Relaxed structures: amorphous SiO2/HfO2 with an oxide layer of 50% B and 50% C

Each slab has the added oxide between SiO2 below and HfO2 above. Learned potentials melted, quenched and relaxed it. DFT then relaxed only its middle, for up to 12 steps.

A slab (B4C4Hf24O110Si24), relaxed in r2SCAN:
166
Lattice="10.5 0 0 0 10.5 0 0 0 30" pbc="T T F"
O 0.461 9.756 5.454
O 0.655 1.933 5.56
O 9.621 7.134 5.649
O 3.019 0.403 5.887
O 9.746 4.379 5.954
Si 1.363 0.512 6.064
Si 9.87 8.713 6.148
O 8.379 9.39 6.138
Si 10.28 2.947 6.545
Si 9.252 5.818 6.597
O 5.738 10.232 6.567
Si 4.124 10.233 6.944
O 7.651 5.815 7.003
O 3.642 8.702 7.005
O 8.962 2.128 7.082
O 4.944 6.432 7.081
Si 7.14 9.61 7.195
O 2.16 6.698 7.544
O 0.056 8.493 7.601
O 1.25 0.537 7.68
Si 3.674 7.267 7.716
Si 6.43 6.566 7.795
O 0.745 3.134 7.86
O 6.796 8.162 7.858
O 10.139 5.967 7.954
Si 0.728 7.141 8.196
O 7.773 0.113 8.308
O 4.055 0.388 8.438
Si 8.644 1.46 8.534
Si 0.999 1.764 8.717
O 10.036 1.269 9.31
O 6.143 5.999 9.317
O 3.961 7.389 9.311
O 7.738 2.379 9.517
O 0.684 7.323 9.814
Si 4.542 0.569 10.014
O 1.858 1.971 9.995
Si 5.132 6.816 10.282
O 6.109 0.571 10.402
O 3.334 10.177 10.719
Si 7.079 1.826 10.883
O 4.055 1.904 10.911
O 6.089 7.963 10.937
Si 2.629 1.128 11.136
O 8.809 7.58 11.244
Si 10.466 7.603 11.239
O 4.39 5.839 11.313
O 6.347 3.067 11.596
O 0.638 8.973 11.779
Si 7.381 8.015 11.941
O 8.195 1.382 11.992
O 0.351 6.434 12.282
O 1.66 0.933 12.373
O 7.649 9.497 12.474
Si 3.973 5.502 12.835
O 2.424 5.024 12.957
Si 0.985 10.049 12.954
Si 8.442 0.222 13.102
Si 6.235 3.425 13.156
Si 0.899 5.378 13.333
O 6.842 7.214 13.252
O 10.358 4.114 13.385
O 4.971 4.37 13.392
O 10.003 10.498 13.431
O 7.663 4.051 13.642
O 4.24 6.778 13.74
O 5.901 2.146 14.08
O 1.953 9.546 14.112
Si 9.083 3.796 14.333
Si 5.568 7.563 14.264
O 5.042 9.065 14.416
O 7.905 0.491 14.617
O 2.228 3.002 14.854
O 0.798 5.988 14.873
B 5.069 1.967 15.136
O 9.246 2.387 15.075
O 4.097 1.085 15.208
B 8.622 1.231 15.518
Hf 3.413 9.727 15.487
O 9.257 4.906 15.589
O 6.075 7.067 15.719
B 10.398 5.712 15.831
C 1.757 3.088 15.905
O 0.086 8.854 16.046
O 3.137 7.605 16.196
C 9.46 8.706 16.199
O 5.198 2.828 16.293
O 8.31 8.52 16.302
O 7.178 3.847 16.703
O 8.758 0.81 16.794
C 5.907 3.779 16.837
O 1.241 3.197 16.943
O 10.351 6.131 17.123
O 4.98 9.779 17.067
O 2.206 10.245 17.062
O 2.533 5.682 17.24
C 2.716 6.954 17.164
Hf 6.229 8.204 17.319
O 5.261 4.591 17.558
Hf 8.595 5.075 17.777
O 7.414 6.605 18.148
O 2.313 7.552 18.285
O 4.87 7.325 18.468
O 6.844 1.722 18.643
Hf 5.238 0.369 18.728
Hf 8.624 0.445 18.717
O 3.558 1.646 18.651
O 6.952 9.657 18.713
O 0.165 1.312 18.791
Hf 1.956 0.174 18.885
O 10.04 4.32 19.022
Hf 1.171 5.758 18.985
O 9.63 9.345 19.205
Hf 5.852 5.705 19.256
O 7.532 4.485 19.468
O 10.328 7.125 19.59
B 0.09 8.465 19.651
O 3.819 9.77 19.686
O 1.882 3.936 19.835
O 1.335 9.027 19.984
Hf 3.478 7.849 20.134
Hf 0.192 2.709 20.166
O 5.112 4.014 20.181
Hf 3.493 2.809 20.272
Hf 6.844 2.79 20.305
O 8.736 1.766 20.518
O 2.137 6.426 20.638
O 1.843 1.516 20.727
O 5.266 1.465 20.706
O 5.114 6.718 20.788
O 0.037 2.678 22.365
O 3.534 2.679 22.363
O 7.036 2.68 22.363
O 0.039 7.931 22.359
O 3.537 7.93 22.36
O 7.039 7.931 22.36
O 0.036 0.151 22.559
O 3.536 0.152 22.555
O 7.038 0.155 22.557
O 0.033 5.403 22.559
O 3.537 5.403 22.558
O 7.034 5.403 22.558
Hf 1.786 1.267 22.847
Hf 5.287 1.267 22.845
Hf 8.788 1.268 22.848
Hf 1.785 6.516 22.843
Hf 5.286 6.518 22.844
Hf 8.784 6.517 22.845
Hf 0.035 3.93 23.949
Hf 3.535 3.93 23.947
Hf 7.033 3.93 23.947
Hf 0.036 9.178 23.946
Hf 3.536 9.181 23.945
Hf 7.037 9.181 23.945
O 1.786 2.635 24.32
O 5.285 2.634 24.317
O 8.787 2.636 24.32
O 1.785 7.885 24.314
O 5.288 7.886 24.315
O 8.786 7.886 24.316
O 1.786 5.076 24.37
O 5.285 5.076 24.372
O 8.782 5.076 24.373
O 1.787 10.326 24.373
O 5.285 10.327 24.369
O 8.785 10.327 24.374

A slab (B4C4Hf24O110Si24), relaxed in r2SCAN:
166
Lattice="10.5 0 0 0 10.5 0 0 0 30" pbc="T T F"
O 3.448 8.718 5.425
O 0.634 7.739 5.58
O 6.03 9.548 5.555
O 8.596 8.468 5.913
O 4.009 0.845 6.021
Si 4.506 9.771 6.136
O 7.993 0.663 6.186
Si 2.166 7.961 6.151
O 9.42 3.087 6.305
Si 7.485 9.611 6.327
O 9.349 5.873 6.396
O 2.666 6.396 6.377
O 3.148 3.468 6.488
Si 9.773 7.464 6.469
O 10.472 0.589 6.571
Si 9.185 1.55 6.864
Si 3.411 1.947 7.084
Si 9.834 4.478 7.11
Si 2.521 4.906 7.085
O 0.948 4.583 7.259
O 1.863 9.152 7.265
Si 1.078 0.036 7.626
O 2.069 1.305 7.742
O 4.611 9.432 7.734
O 7.209 9.273 7.89
O 10.144 7.732 8.046
O 6.845 3.322 8.229
O 4.399 2.02 8.381
O 3.348 5.159 8.442
O 8.902 1.745 8.464
O 9.188 4.302 8.598
Si 5.838 8.989 8.688
Si 8.268 3.084 9.016
O 0.243 10.16 8.966
Si 5.681 2.634 9.102
O 5.655 7.423 9.077
Si 10.013 8.747 9.374
O 6.425 1.386 9.787
Si 2.705 4.967 9.992
O 1.114 5.326 10.066
O 8.721 9.441 10.098
O 5.429 9.69 10.084
O 5.467 3.628 10.33
O 2.897 3.446 10.548
O 0.02 7.685 10.504
O 8.376 2.961 10.59
Si 5.912 7.271 10.758
Si 5.719 0.521 10.947
O 3.357 5.999 11.035
Si 0.135 6.162 11.067
O 9.254 5.339 11.317
O 6.078 5.769 11.273
O 7.221 7.97 11.415
O 4.408 1.312 11.55
O 4.652 7.85 11.604
Si 8.002 9.376 11.557
Si 8.773 3.874 11.843
Si 5.876 4.268 11.768
O 6.922 0.061 11.936
Si 3.513 2.693 11.876
B 3.671 6.99 11.927
O 9.98 3.123 12.613
O 4.576 3.731 12.622
O 7.283 3.928 12.556
O 0.71 6.321 12.57
O 9.083 9.439 12.749
O 2.179 2.349 12.752
O 3.083 7.153 13.14
O 1.11 8.898 13.215
Si 0.69 2.396 13.45
Si 1.536 7.356 13.486
O 0.223 0.85 13.705
Si 10.337 9.777 13.71
O 6.127 6.285 14.177
O 4.606 10.054 14.517
O 0.831 3.282 14.776
O 6.258 2.072 14.947
O 1.312 7.023 15.045
C 6.695 6.749 15.087
O 9.942 9.209 15.171
C 6.92 2.956 15.303
C 4.871 10.232 15.622
O 7.599 3.825 15.656
O 10.446 5.24 15.84
B 0.329 6.505 15.82
B 0.256 3.875 15.877
O 7.282 7.242 15.973
B 9.877 8.777 16.458
O 5.147 10.402 16.744
O 10.215 7.398 16.752
O 4.808 3.988 16.928
O 4.71 6.273 16.947
O 10.497 3.21 16.979
C 4.423 5.107 17.342
O 9.487 9.546 17.469
O 3.778 5.078 18.53
O 1.144 1.571 18.825
O 3.874 1.591 18.779
O 6.354 1.613 18.807
O 9.127 1.658 18.806
O 9.142 5.119 18.761
O 1.162 5.174 18.755
O 6.334 8.639 18.79
O 3.819 8.68 18.757
O 6.251 5.146 18.947
O 0.929 8.61 18.92
Hf 10.353 0.009 19.039
Hf 10.28 3.361 18.972
Hf 10.424 6.746 18.968
Hf 5.103 3.257 19.083
Hf 5.057 6.997 19.054
Hf 4.99 10.393 19.133
O 8.819 7.128 20.148
Hf 2.462 1.636 20.311
Hf 7.727 1.65 20.285
Hf 2.413 5.1 20.33
Hf 7.724 5.15 20.259
Hf 2.408 8.636 20.301
O 8.814 10.221 20.334
O 3.572 6.824 20.44
Hf 7.547 8.656 20.385
O 3.618 3.432 20.483
O 8.799 3.406 20.526
O 3.572 10.367 20.588
O 1.065 3.402 20.723
O 6.312 3.324 20.759
O 1.024 6.804 20.758
O 6.289 6.933 20.783
O 1.059 10.391 20.785
O 6.262 10.389 20.775
O 2.189 1.637 22.438
O 7.439 1.627 22.439
O 2.192 5.125 22.432
O 7.441 5.129 22.435
O 2.191 8.628 22.437
O 7.442 8.623 22.438
O 4.914 1.626 22.631
O 10.162 1.631 22.629
O 4.916 5.126 22.628
O 10.165 5.129 22.625
O 4.916 8.625 22.629
O 10.167 8.632 22.631
Hf 0.783 3.38 22.919
Hf 6.031 3.378 22.921
Hf 0.783 6.878 22.916
Hf 6.034 6.876 22.922
Hf 0.78 10.382 22.921
Hf 6.03 10.376 22.922
Hf 3.446 1.628 24.02
Hf 8.696 1.628 24.021
Hf 3.447 5.126 24.017
Hf 8.699 5.127 24.019
Hf 3.447 8.625 24.019
Hf 8.697 8.626 24.02
O 2.154 3.384 24.394
O 4.596 3.377 24.445
O 7.405 3.38 24.391
O 9.847 3.378 24.444
O 2.155 6.877 24.388
O 4.596 6.876 24.445
O 7.406 6.878 24.395
O 9.847 6.877 24.441
O 2.153 10.383 24.391
O 4.593 10.374 24.444
O 7.403 10.377 24.391
O 9.844 10.379 24.447

A slab (B4C4Hf24O110Si24), relaxed in r2SCAN:
166
Lattice="10.5 0 0 0 10.5 0 0 0 29" pbc="T T F"
O 6.463 9.793 5.035
O 0.962 0.732 5.088
O 8.982 10.395 5.096
O 3.79 0.089 5.316
O 9.45 2.54 5.336
O 8.366 7.775 5.273
O 7.145 3.904 5.415
O 9.337 5.275 5.646
Si 7.912 9.303 5.614
Si 9.97 1.032 5.696
O 4.889 5.607 5.719
O 4.597 8.189 5.763
Si 5.062 9.721 5.873
Si 2.286 0.317 5.952
O 4.737 3.018 5.959
Si 8.681 3.822 5.983
Si 5.747 4.28 6.15
Si 9.066 6.73 6.327
Si 4.341 6.861 6.624
O 0.046 7.358 6.657
O 1.889 9.407 6.664
O 2.49 1.681 6.826
O 2.732 6.909 6.969
Si 3.699 2.698 7.148
Si 1.471 7.931 7.221
O 7.829 9.237 7.247
O 9.979 0.842 7.312
O 5.452 10.163 7.412
O 8.748 3.639 7.603
O 8.011 6.479 7.587
O 3.157 4.156 7.689
O 6.177 4.528 7.701
O 5.326 6.929 7.933
O 0.675 4.201 8.327
Si 6.609 5.971 8.308
Si 6.807 9.943 8.302
O 4.516 2.015 8.367
O 1.147 8.077 8.764
O 7.788 0.612 8.884
Si 9.437 0.691 8.856
Si 9.749 3.667 8.914
Si 2.16 4.418 8.943
O 9.814 2.142 9.511
O 6.345 9.028 9.528
O 2.315 5.822 9.735
O 10.074 9.894 9.701
Si 3.679 2 9.796
O 2.583 3.187 9.927
O 6.774 5.848 9.856
O 2.974 0.516 10.092
O 3.937 7.928 10.134
Si 0.266 8.421 10.059
O 9.451 4.674 10.169
O 9.64 7.31 10.503
Si 5.316 8.589 10.684
Si 2.711 7.055 10.759
O 1.483 8.093 11.145
O 4.509 1.918 11.221
Si 9.391 5.873 11.287
Si 6.516 6.074 11.432
Si 3.807 0.446 11.515
O 4.976 9.861 11.605
O 6.104 7.604 11.655
O 5.32 5.109 11.875
O 7.962 5.781 12.038
O 3.243 6.333 12.109
B 4.089 5.292 12.433
O 10.296 0.172 12.52
O 10.365 5.736 12.579
O 2.877 0.174 12.81
O 3.701 4.369 13.339
C 10.031 10.482 13.621
B 3.273 10.187 14.022
Si 10.388 5.318 14.171
O 6.46 7.003 14.207
O 1.238 4.44 14.285
O 3.211 8.949 14.478
O 9.134 4.464 14.707
Si 2.789 4.578 14.653
O 9.779 10.289 14.749
O 3.672 0.734 14.905
O 10.497 6.638 15.149
C 6.583 7.78 15.11
O 5.793 0.13 15.196
O 3.164 5.986 15.342
O 7.616 8.579 15.309
C 4.822 0.838 15.477
O 3.185 3.252 15.519
O 7.918 1.799 15.766
O 6.24 4.502 16.004
Hf 8.053 3.672 16.148
Hf 3.468 7.773 16.079
O 5.626 7.91 16.067
Hf 7.79 10.394 16.208
O 4.891 1.773 16.393
B 0.217 7.063 16.411
B 4.019 2.882 16.474
O 1.379 7.868 16.659
O 0.951 4.685 17.021
O 9.848 7.123 17.503
O 3.98 9.275 17.533
O 9.796 3.275 17.561
C 0.599 3.672 17.604
O 9.266 10.09 17.616
O 4.14 3.547 17.659
Hf 5.709 4.969 17.819
O 4.27 6.644 17.815
O 6.686 10.091 17.787
O 7.372 3.895 18.162
O 6.957 6.537 18.216
Hf 0.487 9.018 18.218
O 1.608 0.086 18.341
O 1.374 2.898 18.308
Hf 5.813 8.307 18.259
Hf 8.669 6.844 19.304
Hf 3.236 10.087 19.266
Hf 8.708 3.013 19.434
Hf 3.052 3.352 19.423
O 1.982 8.259 19.405
Hf 8.201 10.392 19.435
O 7.282 1.599 19.491
Hf 3.089 6.598 19.512
O 7.332 8.495 19.638
O 3.905 1.454 19.735
O 1.987 5.05 19.666
O 4.591 4.875 19.806
O 9.381 5.018 19.847
O 9.837 8.51 19.828
O 9.773 1.347 19.896
O 4.569 8.424 19.889
O 3.314 3.193 21.529
O 8.566 3.206 21.508
O 3.316 6.692 21.521
O 8.568 6.703 21.505
O 3.313 10.204 21.522
O 8.566 10.21 21.508
O 0.592 3.204 21.72
O 5.839 3.204 21.711
O 0.594 6.706 21.712
O 5.84 6.702 21.702
O 0.591 10.206 21.717
O 5.837 10.206 21.705
Hf 4.719 1.454 22.007
Hf 9.975 1.456 22
Hf 4.721 4.952 22.006
Hf 9.977 4.956 21.996
Hf 4.723 8.452 21.999
Hf 9.978 8.456 21.997
Hf 2.057 3.201 23.113
Hf 7.31 3.206 23.093
Hf 2.058 6.701 23.106
Hf 7.31 6.705 23.088
Hf 2.059 10.202 23.108
Hf 7.307 10.206 23.09
O 3.35 1.446 23.486
O 0.906 1.453 23.537
O 6.158 1.456 23.527
O 8.597 1.459 23.465
O 0.906 4.956 23.533
O 3.349 4.95 23.481
O 6.159 4.959 23.527
O 8.598 4.96 23.46
O 3.35 8.447 23.47
O 0.907 8.453 23.534
O 6.159 8.456 23.52
O 8.597 8.456 23.458

A slab (B4C4Hf24O110Si24), relaxed in r2SCAN:
166
Lattice="10.5 0 0 0 10.5 0 0 0 30" pbc="T T F"
O 3.967 4.629 5.386
O 3.258 1.998 5.621
O 1.226 3.705 5.677
O 4.621 7.228 5.719
Si 2.859 3.557 5.981
O 6.643 5.344 6.049
Si 5.016 5.669 6.133
O 9.648 1.973 6.449
O 9.304 4.615 6.429
O 6.356 9.007 6.383
O 3.869 9.921 6.438
O 8.404 7.239 6.487
O 8.76 9.915 6.61
Si 10.417 3.417 6.66
Si 4.815 8.59 6.653
Si 8.084 5.656 6.814
Si 3.644 0.997 6.868
Si 7.81 8.662 7.015
Si 8.967 0.831 7.398
O 5.014 1.647 7.457
O 2.965 3.715 7.592
O 4.716 5.544 7.711
O 2.458 1.23 8.01
O 7.546 1.38 7.956
O 0.539 3.223 8.178
O 4.599 8.04 8.182
O 8.011 5.58 8.442
O 2.336 6.853 8.366
Si 2.073 2.758 8.545
Si 6.07 1.26 8.604
Si 3.93 6.607 8.608
O 7.625 8.585 8.649
O 9.85 0.458 8.693
O 5.637 10.237 8.972
O 10.43 6.488 9.166
O 0.984 8.976 9.258
Si 1.245 7.385 9.447
Si 9.047 5.81 9.668
Si 6.553 9.132 9.733
O 5.986 2.196 9.914
Si 0.106 10.195 9.879
O 2.478 3.065 10.063
O 4.058 6.008 10.098
O 9.283 4.364 10.367
O 5.819 7.958 10.574
O 0.853 0.892 10.69
O 8.466 6.799 10.808
O 1.873 7.154 10.948
O 7.217 10.056 10.883
O 9.684 9.496 11.012
Si 3.16 6.272 11.425
Si 5.956 2.55 11.493
Si 2.886 3.318 11.611
O 4.485 3.15 11.82
O 7.245 3.48 11.842
Si 8.837 3.868 11.851
O 2.607 4.871 12.02
Si 0.548 1.526 12.169
O 9.802 2.6 12.205
Si 5.634 7.721 12.183
Si 8.474 6.722 12.433
O 4.196 7.014 12.445
Si 6.746 10.333 12.409
O 6.056 1.267 12.475
O 1.932 2.337 12.513
Si 9.511 9.563 12.621
O 8.98 5.208 12.812
O 6.888 6.896 12.817
O 5.673 9.202 12.86
O 9.392 7.961 13.027
O 0.131 0.201 13.094
O 8.139 10.228 13.218
O 2.666 9.384 13.45
C 3.338 9.683 14.344
O 5.118 5.219 14.938
C 6.252 5.206 15.201
O 4.013 9.97 15.244
O 9.261 2.019 15.291
O 2.069 6.345 15.286
O 1.842 1.573 15.535
O 6.863 1.63 15.514
O 7.38 5.168 15.46
B 8.185 1.278 15.631
C 2.349 5.379 15.832
O 8.544 0.081 16.278
Hf 0.15 1.033 16.385
O 2.629 4.381 16.38
B 6.149 2.228 16.513
O 4.788 2.3 16.463
O 1.042 9.692 16.614
O 6.397 8.34 16.818
O 8.99 7.809 16.872
Hf 2.917 2.213 16.995
B 2.159 9.529 17.335
O 6.823 2.746 17.604
O 0.781 2.462 17.696
O 2.69 8.344 17.749
O 2.803 0.248 17.848
O 6.01 6.323 17.842
B 9.914 7.417 17.769
C 6.338 7.557 17.759
Hf 8.312 9.427 17.892
O 10.487 6.213 17.982
O 9.834 0.519 18.54
O 6.741 0.305 18.68
O 10.062 8.381 18.8
O 3.184 5.683 18.869
O 6.816 8.03 18.956
O 3.242 2.522 19.091
O 9.046 4.067 19.301
Hf 10.284 2.531 19.433
Hf 6.679 2.301 19.479
Hf 3.013 7.652 19.557
Hf 3.129 0.466 19.878
O 5.594 4.035 19.912
Hf 10.206 5.632 19.862
Hf 6.502 5.825 19.877
O 4.365 9.265 19.874
O 1.098 4.026 20.094
Hf 3.146 4.278 20.085
O 1.816 9.33 20.084
Hf 10.354 9.877 20.138
Hf 6.325 9.737 20.245
O 8.348 9.48 20.269
O 5.104 1.222 20.472
O 1.183 1.264 20.469
O 8.393 1.837 20.463
O 8.37 6.43 20.477
O 1.385 6.753 20.531
O 4.906 6.778 20.524
O 3.142 0.158 22.113
O 6.639 0.16 22.112
O 10.137 0.157 22.109
O 3.141 5.408 22.112
O 6.635 5.408 22.113
O 10.14 5.407 22.109
O 3.143 2.685 22.304
O 6.636 2.686 22.306
O 10.141 2.683 22.304
O 3.142 7.934 22.305
O 6.638 7.936 22.303
O 10.139 7.935 22.304
Hf 1.392 1.569 22.592
Hf 4.889 1.568 22.596
Hf 8.388 1.569 22.593
Hf 1.39 6.82 22.59
Hf 4.89 6.818 22.594
Hf 8.389 6.82 22.593
Hf 3.141 4.154 23.695
Hf 6.639 4.154 23.697
Hf 10.141 4.155 23.692
Hf 3.142 9.404 23.696
Hf 6.64 9.405 23.695
Hf 10.141 9.407 23.693
O 1.386 0.2 24.066
O 4.893 0.198 24.072
O 8.392 0.199 24.068
O 1.393 3.007 24.119
O 4.888 3.004 24.127
O 8.389 3.005 24.119
O 1.387 5.449 24.062
O 4.89 5.447 24.07
O 8.391 5.446 24.063
O 1.392 8.259 24.117
O 4.891 8.256 24.123
O 8.389 8.257 24.119

A slab (B4C4Hf24O110Si24), relaxed in r2SCAN:
166
Lattice="10.5 0 0 0 10.5 0 0 0 30" pbc="T T F"
O 2.502 4.258 5.296
O 5.231 5.897 5.518
O 10.445 3.09 5.715
Si 3.899 4.96 5.946
O 7.493 2.953 6.14
O 7.966 6.501 6.175
Si 1.437 3.488 6.309
O 4.702 3.563 6.274
Si 9.06 3.06 6.655
Si 6.396 6.218 6.662
O 0.376 6.528 6.688
O 3.147 6.063 6.918
O 2.119 2.193 6.973
Si 6.14 3.351 7.022
Si 9.309 6.097 7.058
O 9.16 4.525 7.299
O 5.918 7.503 7.518
O 6.425 4.864 7.599
Si 1.668 5.991 7.609
O 9.197 1.808 7.688
O 1.319 4.409 7.669
O 5.834 2.175 8.092
O 3.481 0.656 8.338
O 5.696 10.062 8.257
Si 2.323 1.757 8.526
O 9.209 6.753 8.506
Si 6.169 8.598 8.678
Si 5.029 0.92 8.757
O 7.749 8.847 8.869
O 0.892 1.212 9.047
O 1.892 6.64 9.088
Si 9.854 1.72 9.171
O 3.228 2.895 9.486
Si 8.425 7.546 9.668
O 9.708 3.144 9.884
O 5.139 8.17 9.912
O 9.3 0.443 10.011
O 5.172 1.461 10.307
O 7.404 6.425 10.303
Si 1.958 5.889 10.526
Si 4.523 2.958 10.591
O 5.669 4.239 10.684
O 1.39 4.386 10.716
O 3.543 6.016 10.75
O 9.236 8.366 10.807
Si 4.344 7.395 11.109
O 0.989 9.526 11.124
Si 9.88 9.841 11.059
Si 10.462 3.763 11.178
Si 6.464 5.555 11.376
O 1.175 6.852 11.535
O 9.666 5.018 11.725
O 3.26 8.361 11.906
O 5.496 6.715 12.019
Si 1.604 8.319 12.047
O 3.95 2.934 12.087
O 10.475 2.53 12.242
O 9.526 0.008 12.507
O 6.19 9.72 12.514
O 7.385 5.21 12.676
Si 8.933 5.528 13.071
Si 9.919 1.386 13.242
O 9.339 7.067 13.363
O 0.883 8.41 13.505
C 5.672 9.475 13.514
Si 3.98 2.666 13.668
O 4.298 1.127 14.087
O 8.547 1.848 14.062
O 2.452 2.964 14.148
B 10.228 7.861 14.079
O 9.431 4.612 14.309
O 0.508 1.17 14.401
O 4.976 3.645 14.496
O 5.168 9.19 14.537
Si 1.499 2.191 15.199
O 1.022 6.014 15.242
C 8.406 1.558 15.351
O 9.932 8.19 15.374
O 7.863 0.34 15.524
Si 10.483 4.813 15.536
O 0.685 3.39 15.91
Hf 4.113 0.474 15.969
O 2.346 1.286 16.233
O 8.702 2.312 16.245
Hf 5.194 3.81 16.433
O 3.868 5.561 16.54
Hf 0.566 7.319 16.742
O 7.043 9.037 16.695
B 8.059 10.053 16.666
O 5.112 1.87 16.773
O 6.957 4.33 16.799
O 9.742 5.317 16.901
O 1.744 8.826 17.049
O 4.343 9.399 17.191
C 3.023 5.133 17.368
O 8.96 10.186 17.597
O 1.945 5.727 17.726
C 6.846 8.282 17.745
O 5.752 7.575 17.767
B 4.491 8.249 17.817
Hf 8.515 3.917 18.038
O 3.257 3.981 17.959
O 3.58 7.701 18.673
O 7.616 8.203 18.708
O 7.512 2.367 18.758
O 10.422 2.825 18.801
O 0.177 7.904 18.828
Hf 1.996 9.284 18.987
Hf 1.421 4.129 19.328
O 7.734 5.184 19.304
Hf 9.236 9.398 19.477
O 0.524 0.007 19.615
O 10.298 5.215 19.649
O 3.549 10.158 19.812
O 5.79 0.212 20.29
O 5.166 5.812 20.395
B 4.751 9.854 20.386
Hf 7.037 1.701 20.504
Hf 10.353 1.784 20.529
O 2.121 5.663 20.523
O 8.698 0.434 20.575
Hf 0.28 6.817 20.612
Hf 3.668 6.96 20.61
O 1.548 2.92 20.907
Hf 6.808 5.064 20.931
O 1.873 8.213 20.889
O 5.848 3.296 21.04
O 9.159 8.07 21.009
O 4.969 8.593 20.984
O 8.786 3.002 21.129
O 0.13 1.688 22.706
O 3.628 1.688 22.707
O 7.13 1.69 22.706
O 0.131 6.938 22.708
O 3.629 6.938 22.709
O 7.133 6.939 22.708
O 0.136 4.215 22.903
O 3.635 4.214 22.902
O 7.135 4.217 22.9
O 0.134 9.464 22.902
O 3.634 9.464 22.903
O 7.134 9.465 22.9
Hf 1.884 3.1 23.192
Hf 5.385 3.101 23.19
Hf 8.884 3.102 23.19
Hf 1.883 8.35 23.194
Hf 5.384 8.352 23.192
Hf 8.883 8.351 23.193
Hf 0.134 0.437 24.29
Hf 3.635 0.437 24.291
Hf 7.135 0.437 24.289
Hf 0.136 5.686 24.293
Hf 3.636 5.685 24.293
Hf 7.136 5.686 24.292
O 1.88 1.73 24.665
O 5.381 1.731 24.661
O 8.881 1.731 24.662
O 1.887 4.538 24.718
O 5.387 4.539 24.716
O 8.885 4.54 24.716
O 1.881 6.979 24.668
O 5.382 6.98 24.664
O 8.884 6.981 24.666
O 1.885 9.788 24.717
O 5.386 9.79 24.715
O 8.884 9.789 24.716

A slab (B4C4Hf24O110Si24), relaxed in r2SCAN:
166
Lattice="10.5 0 0 0 10.5 0 0 0 30" pbc="T T F"
O 4.016 4.548 5.497
O 1.372 5.433 5.616
O 9.2 5.596 5.569
O 5.059 8.904 5.578
O 6.581 5.103 5.703
O 3.246 7.139 5.676
O 7.426 7.683 5.742
O 7.062 10.428 5.815
O 5.934 2.507 5.861
O 8.515 2.015 5.964
O 2.529 9.743 5.955
O 0.161 3.307 6.137
Si 2.9 5.617 6.084
Si 5.436 4.038 6.168
Si 7.759 6.128 6.151
Si 3.629 8.592 6.248
Si 6.535 8.962 6.244
O 0.315 0.647 6.267
Si 0.003 4.905 6.29
Si 7.073 1.446 6.394
Si 9.963 1.967 6.667
Si 1.467 10.311 7.04
O 2.956 5.472 7.71
O 5.168 4.098 7.784
O 7.894 6.068 7.762
O 0.84 8.974 7.758
O 10.377 5.223 7.889
O 3.792 8.636 7.884
O 6.391 8.9 7.883
O 7.075 1.338 8.013
O 2.117 0.875 8.114
O 5.305 6.587 8.243
O 9.82 1.981 8.287
Si 4.356 5.309 8.508
O 4.625 1.343 8.592
Si 5.158 8.145 8.626
Si 9.157 5.873 8.742
Si 6.1 1.65 9.236
O 9.706 7.317 9.232
Si 0.116 8.64 9.17
Si 3.181 1.115 9.294
O 9.671 9.945 9.37
Si 9.808 1.036 9.599
O 6.53 3.09 9.867
O 8.503 5.002 9.965
O 4.072 5.388 10.104
O 2.972 2.471 10.16
O 5.202 8.454 10.176
O 1.265 8.463 10.297
O 3.11 10.387 10.364
O 6.163 0.582 10.451
O 0.613 1.288 10.53
O 8.589 1.444 10.551
Si 7.363 4.162 10.784
Si 2.276 9.285 11.246
O 6.173 4.988 11.495
Si 4.56 5.201 11.666
Si 3.257 2.596 11.753
Si 5.02 8.551 11.773
O 3.395 8.341 11.942
Si 5.812 0.82 11.999
O 8.187 3.459 12.013
Si 0.818 1.07 12.136
O 4.68 1.927 12.115
Si 8.527 1.891 12.1
O 3.484 4.101 12.159
O 6.279 7.718 12.311
O 1.34 10.047 12.351
O 2.016 2.03 12.613
O 5.237 9.954 12.604
O 7.242 1.118 12.774
O 9.898 1.446 12.845
O 4.429 6.12 13.009
B 6.999 7.768 13.509
O 7.603 8.916 13.881
O 0.52 4.195 14.164
O 5.851 3.71 14.344
O 6.99 6.646 14.292
O 5.493 1.358 14.744
Hf 5.406 5.586 14.662
O 1.991 7.565 14.91
Hf 6.853 10.443 14.92
B 5.195 2.667 14.958
C 0.939 4.444 15.213
O 8.342 0.855 15.74
O 4.181 3.01 15.825
C 2.181 8.233 15.842
O 1.346 4.707 16.268
O 6.08 9.331 16.339
B 8.62 1.984 16.443
O 4.783 6.184 16.442
O 9.89 2.265 16.808
O 7.574 2.837 16.75
O 9.847 7.569 16.83
O 2.373 8.904 16.775
C 8.902 6.905 16.938
O 7.966 6.228 17.073
Hf 4.159 2.599 17.733
O 2.318 1.891 17.835
O 5.432 1.121 17.924
B 7.198 3.484 17.89
O 5.954 4.085 17.901
Hf 5.685 9.705 18.171
Hf 0.512 2.245 18.387
Hf 4.981 5.918 18.367
O 4.569 8.029 18.706
O 3.683 4.377 18.759
O 7.945 3.518 19.028
O 0.438 4.063 19.141
O 7.333 9.025 19.056
O 10.482 0.705 19.529
O 6.604 6.179 19.727
O 3.992 10.291 19.904
O 3.942 2.029 20.098
C 3.39 0.885 20.321
O 3.854 6.216 20.39
Hf 7.62 7.867 20.562
Hf 3.93 8.189 20.628
Hf 7.495 4.559 20.657
O 8.993 6.136 20.665
Hf 3.804 4.217 20.787
O 2.266 0.815 20.897
Hf 0.122 4.854 20.856
Hf 0.499 9.984 20.932
O 2.005 8.621 21.197
O 9.222 3.595 21.348
O 5.726 3.779 21.282
O 5.78 8.411 21.339
O 9.323 8.857 21.251
O 1.976 3.865 21.361
O 0.421 4.862 22.966
O 3.921 4.862 22.968
O 7.423 4.864 22.967
O 0.419 10.114 22.982
O 3.92 10.115 22.979
O 7.423 10.114 22.977
O 0.419 2.335 23.168
O 3.921 2.334 23.166
O 7.418 2.335 23.167
O 0.421 7.587 23.172
O 3.921 7.588 23.172
O 7.419 7.587 23.171
Hf 2.171 3.449 23.449
Hf 9.169 3.449 23.449
Hf 5.67 3.448 23.451
Hf 2.171 8.702 23.464
Hf 5.671 8.7 23.462
Hf 9.17 8.701 23.462
Hf 0.419 0.867 24.563
Hf 3.92 0.865 24.561
Hf 7.42 0.863 24.561
Hf 0.42 6.109 24.554
Hf 3.92 6.11 24.554
Hf 7.419 6.11 24.554
O 2.17 4.814 24.924
O 5.671 4.814 24.924
O 9.173 4.815 24.924
O 2.171 10.069 24.939
O 5.674 10.066 24.936
O 9.168 10.068 24.938
O 2.17 2.01 24.978
O 5.668 2.008 24.982
O 9.168 2.01 24.98
O 2.17 7.255 24.983
O 5.669 7.254 24.983
O 9.168 7.255 24.982
